Relaxed structures: Fm-3m ZrN(100) on I-42m V3S(110)

3 cells of ZrN(100) on 1 of V3S(110), with [001] along [001]; the film is strained by −1.3% and −3.4% in the plane and +0.9% along its normal. The learned potential PET-MAD placed the film on the substrate, for up to three pairs of terminations. DFT then relaxed up to 6 Å on each side of the interface, with the rest of the substrate held and the rest of the film rigid, and the same atoms of each slab alone.

The interface (18 N, 8 S, 24 V and 18 Zr atoms), relaxed in r2SCAN+rVV10:
68
Lattice="4.5212 0 0 2.2606 6.6343 0 0 0 38.4" pbc="T T F"
V 5.488 6.63 6.673
S 4.582 1.863 6.806
S 2.325 4.764 6.801
V 2.299 2.426 6.974
V 4.562 4.202 6.979
V 3.44 6.63 7.769
V 3.38 1.239 9.013
V 1.056 2.585 9.023
V 3.315 4.04 9.03
V 5.641 5.39 9.014
V 3.487 6.633 10.243
S 4.536 1.897 10.962
S 2.277 4.738 10.967
V 2.261 2.373 11.37
V 4.521 4.261 11.37
V 3.428 0 11.653
V 1.167 0 12.975
V 4.519 2.367 13.286
V 2.26 4.266 13.287
S 2.262 1.921 13.717
S 4.522 4.712 13.717
V 5.686 6.633 14.417
V 1.076 1.192 15.617
V 3.359 2.678 15.63
V 5.619 3.951 15.629
V 3.338 5.437 15.618
V 5.75 6.63 16.858
S 2.14 2.079 17.459
S 4.4 4.549 17.46
V 4.395 2.299 18.132
V 2.133 4.329 18.13
V 3.783 6.631 18.2
Zr 1.936 2.203 20.114
Zr 4.196 4.426 20.113
Zr 6.397 6.631 20.071
N 4.189 2.211 20.216
N 1.928 4.417 20.214
N 4.145 6.631 20.213
N 1.914 2.209 22.43
N 4.173 4.418 22.429
N 6.429 6.63 22.43
Zr 4.177 2.204 22.481
Zr 1.917 4.422 22.48
Zr 4.168 6.631 22.49
Zr 1.912 2.207 24.788
N 4.172 2.207 24.788
N 1.912 4.418 24.788
Zr 4.172 4.418 24.788
N 4.172 6.63 24.788
Zr 6.433 6.63 24.788
N 1.912 2.207 27.099
Zr 4.172 2.207 27.099
Zr 1.912 4.418 27.099
N 4.172 4.418 27.099
Zr 4.172 6.63 27.099
N 6.433 6.63 27.099
Zr 1.91 2.205 29.392
N 4.172 2.205 29.426
N 1.911 4.417 29.426
Zr 4.17 4.417 29.392
N 4.172 6.628 29.426
Zr 6.431 6.628 29.392
Zr 4.171 2.207 31.598
Zr 1.911 4.418 31.598
Zr 4.171 6.63 31.598
N 1.912 2.207 31.823
N 4.172 4.418 31.823
N 6.433 6.63 31.823

The strained slab of Fm-3m ZrN(100) alone (18 N and 18 Zr atoms), relaxed in r2SCAN+rVV10:
36
Lattice="4.5212 0 0 2.2606 6.6343 0 0 0 25.6" pbc="T T F"
N 4.167 2.205 6.955
N 1.906 4.416 6.955
N 4.167 6.628 6.955
Zr 1.906 2.205 7.13
Zr 4.167 4.416 7.13
Zr 6.427 6.628 7.131
N 1.906 2.205 9.324
N 4.167 4.416 9.324
N 6.427 6.628 9.324
Zr 4.167 2.205 9.352
Zr 1.906 4.416 9.352
Zr 4.167 6.628 9.352
Zr 1.906 2.205 11.644
N 4.167 2.205 11.644
N 1.906 4.416 11.644
Zr 4.167 4.416 11.644
N 4.167 6.628 11.644
Zr 6.428 6.628 11.644
N 1.906 2.205 13.956
Zr 4.167 2.205 13.956
Zr 1.906 4.416 13.956
N 4.167 4.416 13.956
Zr 4.167 6.628 13.956
N 6.428 6.628 13.956
Zr 1.905 2.203 16.249
Zr 4.165 4.415 16.249
Zr 6.426 6.626 16.249
N 4.166 2.203 16.282
N 1.906 4.415 16.282
N 4.166 6.626 16.282
Zr 4.166 2.204 18.454
Zr 1.905 4.416 18.454
Zr 4.166 6.627 18.454
N 1.906 2.204 18.679
N 4.167 4.416 18.679
N 6.427 6.627 18.679
